Relaxed structures: In0.125Ga0.875N/AlN on Al0.625Ga0.375N(0001)

Each layer is strained to the substrate's lattice, and an alloy is one quasirandom cell.

A superlattice of the two layers (Al24Ga20In4N48), relaxed in r2SCAN:
96
Lattice="6.264 0 0 -3.132 5.4248 0 0 0 30.8318" pbc="T T T"
N 1.66 0.868 0.591
N 4.604 0.868 0.591
N 3.132 3.614 0.649
N 0 3.726 0.612
Ga 3.132 1.807 1.336
Ga -1.571 4.541 1.306
Ga 1.571 4.541 1.306
In 0 1.805 1.38
N 3.132 1.81 3.332
N -1.653 4.587 3.255
N 1.652 4.587 3.255
N 0 1.723 3.47
Ga 1.579 0.896 4.044
Ga 4.685 0.896 4.044
Ga 3.132 3.634 3.974
In 0 3.671 4.102
N 1.573 0.892 6.012
N 4.691 0.892 6.012
N 3.132 3.621 5.961
N 0 3.617 6.202
Ga 0 1.779 6.705
Ga 3.132 1.817 6.654
Ga -1.594 4.523 6.714
Ga 1.594 4.523 6.714
N 3.132 1.822 8.607
N 0 1.799 8.667
N -1.586 4.521 8.655
N 1.586 4.521 8.656
Ga 1.585 0.905 9.289
Ga 4.679 0.905 9.289
Ga 0 3.63 9.279
Ga 3.132 3.607 9.327
N 1.664 0.866 11.218
N 4.6 0.867 11.218
N 0 3.722 11.228
N 3.132 3.606 11.287
Ga -1.57 4.537 11.921
Ga 1.57 4.537 11.921
In 0 1.802 11.995
Ga 3.132 1.802 11.967
N -1.658 4.584 13.873
N 1.658 4.584 13.873
N 3.132 1.807 13.961
N 0 1.714 14.09
Ga 3.132 3.63 14.612
Ga 1.58 0.89 14.674
Ga 4.684 0.89 14.674
In 0 3.667 14.705
N 1.574 0.886 16.647
N 4.69 0.886 16.647
N 3.132 3.614 16.612
N 0 3.614 16.818
Al 0 1.78 17.249
Al 3.132 1.804 17.224
Al -1.583 4.517 17.271
Al 1.583 4.517 17.271
N 0 1.786 19.133
N 3.132 1.805 19.116
N -1.581 4.518 19.146
N 1.581 4.518 19.146
Al 1.567 0.899 19.723
Al 4.697 0.899 19.723
Al 0 3.606 19.696
Al 3.132 3.606 19.734
N 1.569 0.901 21.601
N 4.695 0.901 21.601
N 0 3.61 21.585
N 3.132 3.607 21.609
Al 0 1.805 22.181
Al 3.132 1.801 22.192
Al -1.563 4.515 22.18
Al 1.563 4.515 22.18
N 0 1.807 24.06
N 3.132 1.804 24.069
N -1.564 4.518 24.061
N 1.564 4.518 24.061
Al 1.564 0.901 24.648
Al 4.7 0.901 24.648
Al 0 3.613 24.648
Al 3.132 3.616 24.641
N 1.563 0.905 26.528
N 4.701 0.905 26.528
N 0 3.616 26.528
N 3.132 3.619 26.516
Al 0 1.81 27.121
Al 3.132 1.813 27.1
Al -1.569 4.519 27.107
Al 1.569 4.519 27.107
N 0 1.814 29.01
N 3.132 1.821 28.974
N -1.572 4.52 28.985
N 1.572 4.52 28.985
Al 1.582 0.904 29.561
Al 4.682 0.904 29.561
Al 0 3.637 29.573
Al 3.132 3.616 29.582

A superlattice of the two layers (Al24Ga21In3N48), relaxed in r2SCAN:
96
Lattice="6.264 0 0 -3.132 5.4248 0 0 0 30.8318" pbc="T T T"
N 0 1.712 0.626
N -1.651 4.575 0.626
N 1.651 4.575 0.626
N 3.132 1.81 0.688
Ga 3.132 3.63 1.347
Ga 1.557 0.904 1.355
Ga 4.707 0.904 1.355
In 0 3.619 1.424
N 1.56 0.909 3.335
N 4.704 0.909 3.335
N 3.132 3.628 3.323
N 0 3.621 3.53
Ga 3.132 1.819 3.988
Ga -1.59 4.537 4.048
Ga 1.59 4.537 4.048
Ga 0 1.79 4.064
N 3.132 1.824 5.949
N 0 1.807 6.024
N -1.583 4.53 5.996
N 1.583 4.53 5.996
Ga 1.586 0.911 6.643
Ga 4.677 0.911 6.643
Ga 0 3.64 6.631
Ga 3.132 3.614 6.665
N 1.663 0.871 8.573
N 4.601 0.871 8.573
N 3.132 3.612 8.634
N 0 3.728 8.58
Ga 3.132 1.808 9.32
Ga -1.57 4.54 9.277
Ga 1.57 4.54 9.277
In 0 1.81 9.352
N -1.652 4.581 11.232
N 1.652 4.581 11.232
N 3.132 1.808 11.316
N 0 1.718 11.447
Ga 1.579 0.891 12.024
Ga 4.685 0.891 12.024
Ga 3.132 3.631 11.962
In 0 3.666 12.085
N 1.575 0.885 13.996
N 4.689 0.885 13.996
N 3.132 3.613 13.957
N 0 3.611 14.189
Ga 0 1.77 14.688
Ga 3.132 1.805 14.657
Ga -1.591 4.519 14.709
Ga 1.592 4.519 14.709
N 3.132 1.803 16.63
N 0 1.786 16.651
N -1.579 4.516 16.662
N 1.579 4.516 16.662
Al 1.567 0.897 17.231
Al 4.697 0.897 17.231
Al 0 3.605 17.21
Al 3.132 3.605 17.24
N 1.569 0.899 19.116
N 4.695 0.899 19.116
N 0 3.608 19.104
N 3.132 3.605 19.122
Al 0 1.802 19.7
Al 3.132 1.8 19.711
Al -1.564 4.513 19.7
Al 1.564 4.513 19.7
N 0 1.803 21.586
N 3.132 1.802 21.594
N -1.565 4.515 21.586
N 1.565 4.515 21.586
Al 1.565 0.898 22.177
Al 4.699 0.898 22.177
Al 0 3.611 22.177
Al 3.132 3.612 22.176
N 1.565 0.9 24.062
N 4.7 0.9 24.062
N 0 3.613 24.062
N 3.132 3.615 24.061
Al 3.132 1.805 24.644
Al 0 1.806 24.652
Al -1.565 4.517 24.652
Al 1.565 4.517 24.652
N 0 1.808 26.538
N 3.132 1.807 26.525
N -1.565 4.518 26.538
N 1.565 4.518 26.538
Al 1.57 0.905 27.119
Al 4.694 0.905 27.119
Al 0 3.615 27.135
Al 3.132 3.611 27.12
N 1.573 0.909 29.002
N 4.691 0.909 29.002
N 0 3.617 29.028
N 3.132 3.609 29.003
Al 0 1.794 29.589
Al 3.132 1.808 29.611
Al -1.578 4.53 29.589
Al 1.578 4.53 29.589
